Relaxed structures: Pm-3m HoRh(110) on Fm-3m KI(100)

3 cells of HoRh(110) on 2 of KI(100), with [1-10] along [011]; the film is strained by +3.9% and −2.0% in the plane and −0.7% along its normal. The learned potential PET-MAD placed the film on the substrate, for up to three pairs of terminations. DFT then relaxed up to 6 Å on each side of the interface, with the rest of the substrate held and the rest of the film rigid, and the same atoms of each slab alone.

The interface (15 Ho, 12 I, 12 K and 15 Rh atoms), relaxed in r2SCAN+rVV10:
54
Lattice="4.9589 0 0 0 9.9177 0 0 0 44.8" pbc="T T F"
I 0.001 0.001 7.232
I 0.001 4.96 7.232
K 2.482 2.482 7.267
K 2.482 7.441 7.267
K 0.012 0.009 10.738
K 0.012 4.968 10.738
I 2.476 2.48 10.755
I 2.476 7.439 10.755
I 0 0 14.252
K 2.479 2.479 14.252
I 0 4.959 14.252
K 2.479 7.438 14.252
K 0 0 17.758
I 2.479 2.479 17.758
K 0 4.959 17.758
I 2.479 7.438 17.758
K 2.514 2.459 21.195
I 0.036 4.95 21.296
K 2.516 7.418 21.304
I 0.036 9.886 21.295
I 2.561 2.443 24.609
K 0.081 4.871 24.849
K 0.081 0.014 24.851
I 2.56 7.402 24.932
Ho 2.57 2.444 27.814
Ho 2.569 5.757 27.963
Ho 2.564 9.049 27.964
Rh 0.085 0.754 28.114
Rh 0.085 4.136 28.114
Rh 0.085 7.404 28.16
Rh 2.568 0.811 30.258
Ho 0.09 2.445 30.269
Rh 2.569 4.079 30.257
Ho 0.089 5.746 30.32
Rh 2.567 7.404 30.265
Ho 0.087 9.061 30.321
Rh 0.089 0.793 32.65
Ho 2.568 2.446 32.65
Rh 0.089 4.099 32.65
Ho 2.568 5.752 32.65
Rh 0.089 7.405 32.65
Ho 2.568 9.057 32.65
Ho 0.089 2.445 35.047
Ho 0.089 5.751 35.047
Ho 0.089 9.057 35.047
Rh 2.566 0.792 35.126
Rh 2.566 4.098 35.126
Rh 2.566 7.404 35.126
Rh 0.086 0.792 37.268
Rh 0.086 4.098 37.268
Rh 0.086 7.404 37.268
Ho 2.569 2.445 37.477
Ho 2.569 5.751 37.477
Ho 2.569 9.057 37.477

The strained slab of Pm-3m HoRh(110) alone (15 Ho and 15 Rh atoms), relaxed in r2SCAN+rVV10:
30
Lattice="4.9589 0 0 0 9.9177 0 0 0 23.04" pbc="T T F"
Ho 2.569 2.451 6.806
Ho 2.569 5.757 6.806
Ho 2.569 9.063 6.806
Rh 0.087 0.798 6.987
Rh 0.087 4.104 6.987
Rh 0.087 7.41 6.987
Rh 2.568 0.798 9.108
Rh 2.568 4.104 9.108
Rh 2.568 7.41 9.108
Ho 0.089 2.451 9.166
Ho 0.089 5.756 9.166
Ho 0.089 9.062 9.166
Rh 0.089 0.798 11.517
Ho 2.568 2.451 11.517
Rh 0.089 4.104 11.517
Ho 2.568 5.757 11.517
Rh 0.089 7.41 11.517
Ho 2.568 9.063 11.517
Ho 0.089 2.451 13.914
Ho 0.089 5.757 13.914
Ho 0.089 9.063 13.914
Rh 2.567 0.797 13.993
Rh 2.567 4.103 13.993
Rh 2.567 7.409 13.993
Rh 0.086 0.798 16.135
Rh 0.086 4.104 16.135
Rh 0.086 7.41 16.135
Ho 2.569 2.451 16.345
Ho 2.569 5.757 16.345
Ho 2.569 9.063 16.345
